Relaxed structures: amorphous Ba2Y2O5 on GaN

The learned potential PET-MAD made the insulator by melting and quenching. DFT then relaxed each cell, the stacks only partly.

A periodic stack with two interfaces, and hydrogen caps where the channel is cut (Ba22Ga120H18N120O64Y22), relaxed in r2SCAN:
366
Lattice="9.5674 5.5237 0 -9.5674 5.5237 0 0 0 50.6566" pbc="T T T"
Ga -1.488 2.865 0.042
Ga 1.433 2.848 0.075
Ga 0.025 5.358 0.096
N -3.143 1.904 0.539
N 3.124 1.893 0.495
N 4.754 4.655 0.537
Ga 1.603 8.239 0.529
N -4.82 4.606 0.63
N -0.006 7.275 0.627
N -3.205 7.366 0.568
N -1.598 10.091 0.587
N -0.03 1.772 0.667
N -1.652 4.651 0.713
N 3.222 7.346 0.735
N 1.602 10.115 0.65
N 1.617 4.592 0.812
Ga -3.181 1.847 2.53
Ga 3.187 1.856 2.524
Ga 4.784 4.607 2.519
Ga 7.968 4.6 2.531
Ga -3.194 7.363 2.529
Ga -0.008 1.828 2.607
Ga -7.971 4.644 2.617
Ga -4.785 4.604 2.559
Ga -1.615 4.608 2.627
Ga -0.04 7.339 2.626
Ga 1.604 4.603 2.684
Ga 3.227 7.346 2.663
N 0 0 3.237
N -4.784 2.762 3.237
N -1.595 2.762 3.237
N 1.595 2.762 3.237
N 4.784 2.762 3.237
N -6.378 5.524 3.237
N -3.189 5.524 3.237
N 0 5.524 3.237
N 3.189 5.524 3.237
N 6.378 5.524 3.237
N -1.595 8.286 3.237
N 1.595 8.286 3.237
Ga 0 0 5.194
Ga -4.784 2.762 5.194
Ga -1.595 2.762 5.194
Ga 1.595 2.762 5.194
Ga 4.784 2.762 5.194
Ga -6.378 5.524 5.194
Ga -3.189 5.524 5.194
Ga 0 5.524 5.194
Ga 3.189 5.524 5.194
Ga 6.378 5.524 5.194
Ga -1.595 8.286 5.194
Ga 1.595 8.286 5.194
N -3.189 1.841 5.834
N 0 1.841 5.834
N 3.189 1.841 5.834
N -7.973 4.603 5.834
N -4.784 4.603 5.834
N -1.595 4.603 5.834
N 1.595 4.603 5.834
N 4.784 4.603 5.834
N 7.973 4.603 5.834
N -3.189 7.365 5.834
N 0 7.365 5.834
N 3.189 7.365 5.834
Ga -3.189 1.841 7.792
Ga 0 1.841 7.792
Ga 3.189 1.841 7.792
Ga -7.973 4.603 7.792
Ga -4.784 4.603 7.792
Ga -1.595 4.603 7.792
Ga 1.595 4.603 7.792
Ga 4.784 4.603 7.792
Ga 7.973 4.603 7.792
Ga -3.189 7.365 7.792
Ga 0 7.365 7.792
Ga 3.189 7.365 7.792
N 0 0 8.432
N -4.784 2.762 8.432
N -1.595 2.762 8.432
N 1.595 2.762 8.432
N 4.784 2.762 8.432
N -6.378 5.524 8.432
N -3.189 5.524 8.432
N 0 5.524 8.432
N 3.189 5.524 8.432
N 6.378 5.524 8.432
N -1.595 8.286 8.432
N 1.595 8.286 8.432
Ga 0 0 10.389
Ga -4.784 2.762 10.389
Ga -1.595 2.762 10.389
Ga 1.595 2.762 10.389
Ga 4.784 2.762 10.389
Ga -6.378 5.524 10.389
Ga -3.189 5.524 10.389
Ga 0 5.524 10.389
Ga 3.189 5.524 10.389
Ga 6.378 5.524 10.389
Ga -1.595 8.286 10.389
Ga 1.595 8.286 10.389
N -3.189 1.841 11.029
N 0 1.841 11.029
N 3.189 1.841 11.029
N -7.973 4.603 11.029
N -4.784 4.603 11.029
N -1.595 4.603 11.029
N 1.595 4.603 11.029
N 4.784 4.603 11.029
N 7.973 4.603 11.029
N -3.189 7.365 11.029
N 0 7.365 11.029
N 3.189 7.365 11.029
H -3.189 1.841 12.049
H 0 1.841 12.049
H 3.189 1.841 12.049
H -7.973 4.603 12.049
H -1.595 4.603 12.049
H 4.784 4.603 12.049
H -3.189 7.365 12.049
H 0 7.365 12.049
H 3.189 7.365 12.049
H -3.189 1.841 16.009
H 0 1.841 16.009
H 3.189 1.841 16.009
H -7.973 4.603 16.009
H -1.595 4.603 16.009
H 4.784 4.603 16.009
H -3.189 7.365 16.009
H 0 7.365 16.009
H 3.189 7.365 16.009
N -3.189 1.841 17.029
N 0 1.841 17.029
N 3.189 1.841 17.029
N -7.973 4.603 17.029
N -4.784 4.603 17.029
N -1.595 4.603 17.029
N 1.595 4.603 17.029
N 4.784 4.603 17.029
N 7.973 4.603 17.029
N -3.189 7.365 17.029
N 0 7.365 17.029
N 3.189 7.365 17.029
Ga 0 0 17.669
Ga -4.784 2.762 17.669
Ga -1.595 2.762 17.669
Ga 1.595 2.762 17.669
Ga 4.784 2.762 17.669
Ga -6.378 5.524 17.669
Ga -3.189 5.524 17.669
Ga 0 5.524 17.669
Ga 3.189 5.524 17.669
Ga 6.378 5.524 17.669
Ga -1.595 8.286 17.669
Ga 1.595 8.286 17.669
N 0 0 19.626
N -4.784 2.762 19.626
N -1.595 2.762 19.626
N 1.595 2.762 19.626
N 4.784 2.762 19.626
N -6.378 5.524 19.626
N -3.189 5.524 19.626
N 0 5.524 19.626
N 3.189 5.524 19.626
N 6.378 5.524 19.626
N -1.595 8.286 19.626
N 1.595 8.286 19.626
Ga -3.189 1.841 20.266
Ga 0 1.841 20.266
Ga 3.189 1.841 20.266
Ga -7.973 4.603 20.266
Ga -4.784 4.603 20.266
Ga -1.595 4.603 20.266
Ga 1.595 4.603 20.266
Ga 4.784 4.603 20.266
Ga 7.973 4.603 20.266
Ga -3.189 7.365 20.266
Ga 0 7.365 20.266
Ga 3.189 7.365 20.266
N -3.189 1.841 22.223
N 0 1.841 22.223
N 3.189 1.841 22.223
N -7.973 4.603 22.223
N -4.784 4.603 22.223
N -1.595 4.603 22.223
N 1.595 4.603 22.223
N 4.784 4.603 22.223
N 7.973 4.603 22.223
N -3.189 7.365 22.223
N 0 7.365 22.223
N 3.189 7.365 22.223
Ga 0 0 22.863
Ga -4.784 2.762 22.863
Ga -1.595 2.762 22.863
Ga 1.595 2.762 22.863
Ga 4.784 2.762 22.863
Ga -6.378 5.524 22.863
Ga -3.189 5.524 22.863
Ga 0 5.524 22.863
Ga 3.189 5.524 22.863
Ga 6.378 5.524 22.863
Ga -1.595 8.286 22.863
Ga 1.595 8.286 22.863
N 0 0 24.82
N -4.784 2.762 24.82
N -1.595 2.762 24.82
N 1.595 2.762 24.82
N 4.784 2.762 24.82
N -6.378 5.524 24.82
N -3.189 5.524 24.82
N 0 5.524 24.82
N 3.189 5.524 24.82
N 6.378 5.524 24.82
N -1.595 8.286 24.82
N 1.595 8.286 24.82
Ga -0.002 1.878 25.43
Ga 3.196 1.88 25.439
Ga -4.742 4.588 25.436
Ga 7.933 4.58 25.44
Ga 1.599 10.093 25.393
Ga -1.599 4.616 25.484
Ga 1.601 4.605 25.498
Ga 4.787 4.612 25.505
Ga -3.188 7.364 25.501
Ga -0.005 7.366 25.509
Ga 3.192 7.365 25.54
Ga 6.378 7.36 25.488
N -3.174 1.85 27.408
N 0.006 1.846 27.394
N 3.213 1.857 27.408
N -4.744 4.624 27.387
N -1.614 4.634 27.409
N 1.621 4.556 27.439
N 4.824 4.632 27.438
N -3.181 7.39 27.422
N -0.004 7.369 27.446
N -1.602 10.112 27.4
N 1.609 10.094 27.426
N 3.199 7.39 27.509
Ga -6.346 5.524 27.63
Ga -0.008 11.035 27.612
Ga 0.009 5.498 28.039
Ga 1.608 2.714 28.14
Ga -4.727 2.794 28.139
Ga -1.613 2.805 28.059
Ga 4.824 2.802 28.122
Ga 3.221 5.51 28.136
Ga -3.174 5.586 28.174
Ga 6.398 5.574 28.158
Ga -1.603 8.28 28.153
Ga 1.568 8.23 28.253
O -1.429 2.847 29.847
O 1.624 2.372 29.945
O 4.781 2.795 29.925
O -4.472 3.122 29.887
O 0.113 5.449 29.852
O 3.213 5.399 29.944
O 6.702 5.563 29.952
O -3.264 5.681 29.981
O 1.366 8.32 30.048
O -1.681 8.399 29.976
Ba -0.496 0.896 30.904
Y 1.669 4.371 30.989
Y 6.216 3.844 31.126
Y -2.737 3.956 31.136
Ba -5.739 6.35 31.112
Y -0.303 7.073 31.144
Ba 3.558 7.472 31.395
O -1.321 5.3 32.42
O 1.421 6.358 32.399
O -1.493 2.196 32.828
O -4.578 4.202 32.827
O -2.068 9.047 32.957
O 1.756 3.628 33.068
O 4.734 5.463 33.165
O -4.951 7.746 33.191
O -7.598 5.671 33.26
Y -0.373 3.855 33.935
Ba -3.085 6.136 34.003
Y -6.238 4.366 34.241
Y 2.634 5.55 34.195
Ba -3.579 2.092 34.383
Y 2.697 2.147 34.432
Y 5.645 3.921 34.406
Ba 9.095 5.701 34.353
O 3.038 7.789 34.747
Ba 0.037 7.735 34.813
O -2.11 4.089 35.264
O 0.649 5.418 35.257
O 0.669 2.145 35.483
O 3.623 3.907 35.495
O 6.771 5.499 35.656
O -5.931 5.865 35.788
O -2.543 7.957 35.904
O 0.089 9.535 36.66
Y -2.129 9.671 37.2
Ba -0.594 4.369 37.321
Ba -7.939 6.022 37.562
Ba -3.962 6.589 37.569
Ba 4.494 8.226 37.94
O -3.119 4.177 38.343
O 5.652 3.568 38.364
Ba 3.116 4.308 38.404
O 0.961 6.215 38.647
Y 0.618 8.359 38.774
O 2.494 9.436 38.759
O -1.203 9.683 39.236
O 1.7 2.434 39.501
O -2.493 6.699 39.97
Y -2.977 8.811 40.327
Y -3.365 4.639 40.41
O 4.732 8.273 40.396
O -5.31 5.716 40.74
Ba -0.687 1.497 40.79
O 4.46 3.718 40.997
O 0.927 8.403 40.958
Y -6.646 3.939 41.075
Y 3.089 1.913 41.258
Ba -0.118 6.038 41.362
O -1.871 3.717 41.744
O 7.335 5.003 41.902
O -8.244 5.697 41.877
Ba 4.99 6.203 42.024
Y -0.295 9.501 42.441
O -1.503 7.668 42.949
O -5.859 3.563 43.19
O 3.281 2.244 43.373
O 1.305 6.58 43.526
Ba -3.801 8.623 43.962
Ba -3.344 4.189 44.112
Ba 2.099 4.3 44.319
Ba -7.207 5.576 44.429
O 4.192 5.67 44.444
O 0.323 9.459 44.514
Y 3.088 7.671 44.774
Y -0.308 7.341 44.903
O -4.188 2.723 45.801
O -2.19 8.367 45.865
O -6.651 3.855 46.249
O -1.069 5.647 46.327
O -4.639 6.292 46.31
O 1.61 6.675 46.312
O 2.078 3.364 46.756
Ba 8.148 5.003 47.06
Y -4.761 4.174 47.388
Ba 4.421 5.929 47.37
Y -2.615 6.905 47.41
Y 0.794 4.96 47.506
Y -6.13 7.301 47.547
Ba 1.588 8.662 48.122
O -6.305 5.489 48.731
O 6.457 5.644 48.722
O -1.268 8.052 48.742
O -4.659 8.272 48.674
O -3.184 5.196 48.78
O -9.315 5.41 48.765
O 4.297 8.152 48.835
O 2.28 5.764 48.995
O 0.043 3.8 49.437
Ga 4.803 2.808 50.515
Ga 6.408 5.553 50.511
Ga -1.582 8.258 50.525
Ga -0.01 11.006 50.533
Ga -6.381 5.524 50.557
Ga -3.233 5.499 50.578
Ga 3.077 5.548 50.647
Ga 4.76 8.292 50.588

A periodic stack with two interfaces, and hydrogen caps where the channel is cut (Ba22Ga120H18N120O64Y22), relaxed in r2SCAN:
366
Lattice="9.5674 5.5237 0 -9.5674 5.5237 0 0 0 52.5977" pbc="T T T"
Ga 3.369 5.589 0.132
Ga 4.796 8.122 0.119
Ga 6.247 5.635 0.151
Ga 1.642 2.758 0.4
N 7.918 4.639 0.493
N 0.013 1.841 0.575
N -4.76 4.513 0.578
N -7.975 4.608 0.577
N -1.531 4.574 0.602
N 1.709 4.63 0.635
N -3.237 7.343 0.606
N -0.047 7.35 0.569
N -6.345 7.335 0.685
N 3.105 7.399 0.7
N -3.113 1.897 0.759
N 4.81 4.571 0.808
Ga -7.973 4.602 2.531
Ga -1.59 4.596 2.543
Ga 7.97 4.601 2.524
Ga -3.189 7.362 2.549
Ga -0.009 7.367 2.534
Ga -0.031 1.824 2.577
Ga -4.776 4.595 2.554
Ga 1.602 4.632 2.627
Ga -6.35 7.347 2.635
Ga 3.168 7.382 2.63
Ga -3.174 1.856 2.656
Ga 4.788 4.591 2.689
N 0 0 3.237
N -4.784 2.762 3.237
N -1.595 2.762 3.237
N 1.595 2.762 3.237
N 4.784 2.762 3.237
N -6.378 5.524 3.237
N -3.189 5.524 3.237
N 0 5.524 3.237
N 3.189 5.524 3.237
N 6.378 5.524 3.237
N -1.595 8.286 3.237
N 1.595 8.286 3.237
Ga 0 0 5.194
Ga -4.784 2.762 5.194
Ga -1.595 2.762 5.194
Ga 1.595 2.762 5.194
Ga 4.784 2.762 5.194
Ga -6.378 5.524 5.194
Ga -3.189 5.524 5.194
Ga 0 5.524 5.194
Ga 3.189 5.524 5.194
Ga 6.378 5.524 5.194
Ga -1.595 8.286 5.194
Ga 1.595 8.286 5.194
N -3.189 1.841 5.835
N 0 1.841 5.835
N 3.189 1.841 5.835
N -7.973 4.603 5.835
N -4.784 4.603 5.835
N -1.595 4.603 5.835
N 1.595 4.603 5.835
N 4.784 4.603 5.835
N 7.973 4.603 5.835
N -3.189 7.365 5.835
N 0 7.365 5.835
N 3.189 7.365 5.835
Ga -3.189 1.841 7.792
Ga 0 1.841 7.792
Ga 3.189 1.841 7.792
Ga -7.973 4.603 7.792
Ga -4.784 4.603 7.792
Ga -1.595 4.603 7.792
Ga 1.595 4.603 7.792
Ga 4.784 4.603 7.792
Ga 7.973 4.603 7.792
Ga -3.189 7.365 7.792
Ga 0 7.365 7.792
Ga 3.189 7.365 7.792
N 0 0 8.432
N -4.784 2.762 8.432
N -1.595 2.762 8.432
N 1.595 2.762 8.432
N 4.784 2.762 8.432
N -6.378 5.524 8.432
N -3.189 5.524 8.432
N 0 5.524 8.432
N 3.189 5.524 8.432
N 6.378 5.524 8.432
N -1.595 8.286 8.432
N 1.595 8.286 8.432
Ga 0 0 10.389
Ga -4.784 2.762 10.389
Ga -1.595 2.762 10.389
Ga 1.595 2.762 10.389
Ga 4.784 2.762 10.389
Ga -6.378 5.524 10.389
Ga -3.189 5.524 10.389
Ga 0 5.524 10.389
Ga 3.189 5.524 10.389
Ga 6.378 5.524 10.389
Ga -1.595 8.286 10.389
Ga 1.595 8.286 10.389
N -3.189 1.841 11.029
N 0 1.841 11.029
N 3.189 1.841 11.029
N -7.973 4.603 11.029
N -4.784 4.603 11.029
N -1.595 4.603 11.029
N 1.595 4.603 11.029
N 4.784 4.603 11.029
N 7.973 4.603 11.029
N -3.189 7.365 11.029
N 0 7.365 11.029
N 3.189 7.365 11.029
H -3.189 1.841 12.049
H 0 1.841 12.049
H 3.189 1.841 12.049
H -7.973 4.603 12.049
H -1.595 4.603 12.049
H 4.784 4.603 12.049
H -3.189 7.365 12.049
H 0 7.365 12.049
H 3.189 7.365 12.049
H -3.189 1.841 16.009
H 0 1.841 16.009
H 3.189 1.841 16.009
H -7.973 4.603 16.009
H -1.595 4.603 16.009
H 4.784 4.603 16.009
H -3.189 7.365 16.009
H 0 7.365 16.009
H 3.189 7.365 16.009
N -3.189 1.841 17.029
N 0 1.841 17.029
N 3.189 1.841 17.029
N -7.973 4.603 17.029
N -4.784 4.603 17.029
N -1.595 4.603 17.029
N 1.595 4.603 17.029
N 4.784 4.603 17.029
N 7.973 4.603 17.029
N -3.189 7.365 17.029
N 0 7.365 17.029
N 3.189 7.365 17.029
Ga 0 0 17.669
Ga -4.784 2.762 17.669
Ga -1.595 2.762 17.669
Ga 1.595 2.762 17.669
Ga 4.784 2.762 17.669
Ga -6.378 5.524 17.669
Ga -3.189 5.524 17.669
Ga 0 5.524 17.669
Ga 3.189 5.524 17.669
Ga 6.378 5.524 17.669
Ga -1.595 8.286 17.669
Ga 1.595 8.286 17.669
N 0 0 19.626
N -4.784 2.762 19.626
N -1.595 2.762 19.626
N 1.595 2.762 19.626
N 4.784 2.762 19.626
N -6.378 5.524 19.626
N -3.189 5.524 19.626
N 0 5.524 19.626
N 3.189 5.524 19.626
N 6.378 5.524 19.626
N -1.595 8.286 19.626
N 1.595 8.286 19.626
Ga -3.189 1.841 20.266
Ga 0 1.841 20.266
Ga 3.189 1.841 20.266
Ga -7.973 4.603 20.266
Ga -4.784 4.603 20.266
Ga -1.595 4.603 20.266
Ga 1.595 4.603 20.266
Ga 4.784 4.603 20.266
Ga 7.973 4.603 20.266
Ga -3.189 7.365 20.266
Ga 0 7.365 20.266
Ga 3.189 7.365 20.266
N -3.189 1.841 22.223
N 0 1.841 22.223
N 3.189 1.841 22.223
N -7.973 4.603 22.223
N -4.784 4.603 22.223
N -1.595 4.603 22.223
N 1.595 4.603 22.223
N 4.784 4.603 22.223
N 7.973 4.603 22.223
N -3.189 7.365 22.223
N 0 7.365 22.223
N 3.189 7.365 22.223
Ga 0 0 22.863
Ga -4.784 2.762 22.863
Ga -1.595 2.762 22.863
Ga 1.595 2.762 22.863
Ga 4.784 2.762 22.863
Ga -6.378 5.524 22.863
Ga -3.189 5.524 22.863
Ga 0 5.524 22.863
Ga 3.189 5.524 22.863
Ga 6.378 5.524 22.863
Ga -1.595 8.286 22.863
Ga 1.595 8.286 22.863
N 0 0 24.82
N -4.784 2.762 24.82
N -1.595 2.762 24.82
N 1.595 2.762 24.82
N 4.784 2.762 24.82
N -6.378 5.524 24.82
N -3.189 5.524 24.82
N 0 5.524 24.82
N 3.189 5.524 24.82
N 6.378 5.524 24.82
N -1.595 8.286 24.82
N 1.595 8.286 24.82
Ga 1.599 4.628 25.439
Ga 6.401 7.337 25.402
Ga 3.163 7.352 25.421
Ga -0.024 1.833 25.452
Ga -1.6 4.612 25.506
Ga 4.781 4.595 25.497
Ga 7.976 4.61 25.475
Ga -4.776 4.654 25.468
Ga -6.357 7.348 25.476
Ga -3.187 7.388 25.52
Ga -0.003 7.35 25.482
Ga 1.585 10.126 25.515
N 6.361 7.299 27.332
N -0.055 1.891 27.427
N -1.628 4.615 27.449
N 1.648 4.618 27.39
N 4.754 4.571 27.423
N 7.985 4.66 27.391
N 0.013 7.272 27.407
N 3.193 7.379 27.366
N -4.748 4.663 27.493
N -6.401 7.292 27.466
N -3.189 7.46 27.473
N 1.551 10.112 27.463
Ga -4.757 2.78 27.579
Ga 1.587 2.77 27.724
Ga -0.026 0.037 28.143
Ga -1.702 2.773 28.088
Ga 0.018 5.435 28.129
Ga 6.351 5.46 28.079
Ga 3.23 5.551 28.12
Ga 1.559 8.24 28.082
Ga -1.505 8.34 28.059
Ga 4.731 2.763 28.21
Ga -6.428 5.448 28.237
Ga -3.128 5.658 28.206
O -0.895 8.7 29.729
O -2.298 2.696 29.809
O 0.095 0.458 29.946
O 0.215 4.877 29.876
O 6.285 5.36 29.897
O 3.309 5.754 29.921
O 1.793 8.044 29.859
O 4.359 2.758 29.997
O -6.468 5.113 30.033
O -2.883 6.056 29.995
Ba 4.402 8.203 30.867
Y -1.726 4.444 31.116
Y 1.132 9.796 31.076
Y 7.792 6.332 31.19
Y 4.637 4.546 31.27
Y 1.451 6.273 31.268
Y -1.949 7.949 31.361
Ba 1.429 2.481 31.593
Ba -5.072 6.227 31.918
O -0.929 2.636 32.193
O -0.766 6.305 32.169
O -3.602 4.251 32.267
O -0.996 9.885 32.283
O 2.692 4.802 32.435
O 2.214 7.994 32.498
O 5.8 6.13 32.595
O -3.701 8.554 32.585
O -7.878 5.685 32.72
Ba -2.73 2.702 34.144
Y 6.762 4.533 34.08
Y 0.287 10.3 34.266
Ba 3.515 6.442 34.357
Ba -1.47 6.194 34.748
O 8.242 6.118 34.76
O -1.296 8.731 35.128
O 5.218 4.932 35.542
O -3.669 5.651 35.941
O -1.197 3.929 35.988
O -8.486 5.118 36.214
O 5.045 8.006 36.272
Ba -4.384 8.02 36.701
Ba -0.063 1.893 36.819
Ba -6.125 4.644 36.776
Y -2.97 3.958 37.216
Y 5.653 6.077 37.472
Ba -0.695 9.338 37.778
O -2.243 1.96 38.153
O 6.426 4.093 38.323
O 4.108 5.619 38.817
O -5.528 7.506 38.776
O -6.151 4.129 39.088
O -2.885 5.037 39.104
O -0.133 7.563 39.352
Ba 2.51 7.336 39.835
Y 4.776 3.731 39.936
Y -5.104 5.711 40.222
Y -1.824 6.554 40.22
Ba -2.319 3.056 40.648
O -3.563 7.584 40.961
O -4.168 4.068 41.737
O -1.165 5.284 41.814
O 4.035 4.483 41.925
O -6.303 6.269 41.864
O 2.327 7.307 42.378
Ba -6.341 4.119 43.08
Ba -0.011 7.039 43.205
Ba -5.006 7.809 43.292
Y 3.446 5.845 43.537
Ba -2.691 4.254 43.924
O 4.218 7.612 44.923
O 4.87 4.77 44.971
O 1.747 5.982 45.097
O -1.964 2.035 45.241
O -1.369 6.229 45.21
O -4.296 5.604 45.277
O 1.921 9.771 45.417
O 3.023 1.882 45.537
Ba 0.507 1.388 45.758
Y 5.844 6.523 45.825
Y 2.434 7.923 46.236
Y 0.145 5.4 46.569
Y -6.123 5.515 46.568
Y -2.986 6.748 46.652
Ba 3.577 3.741 46.875
O 0.83 3.51 47.277
O 1.094 6.903 47.865
O -7.925 6.097 47.994
O 5.493 6.464 47.961
O -3.35 8.49 48.013
O 3.292 8.973 48.039
O -1.569 5.763 48.061
O -4.548 5.951 48.056
Ba -3.302 3.727 48.872
Ba 3.296 6.66 49.338
Y -7.56 4.661 49.52
Ba 7.025 4.998 49.459
Ba 0.649 2.529 49.567
Y -0.377 6.828 49.575
Y -4.031 7.173 49.746
O -9.417 5.503 50.586
O -1.83 8.167 50.634
O -1.784 2.451 50.657
O 0.438 5.24 50.741
O -3.046 5.492 50.733
O -6.153 5.746 50.739
O 1.549 8.182 50.656
O 4.544 3.268 50.831
O 4.827 6.445 51.467
Ga -1.609 2.761 52.429
Ga 0.013 11.037 52.397
Ga -6.33 5.507 52.526
Ga -3.146 5.473 52.527
Ga 0.063 5.474 52.518
Ga -1.668 8.261 52.468
Ga 1.534 8.287 52.495
Ga 4.752 2.821 52.59
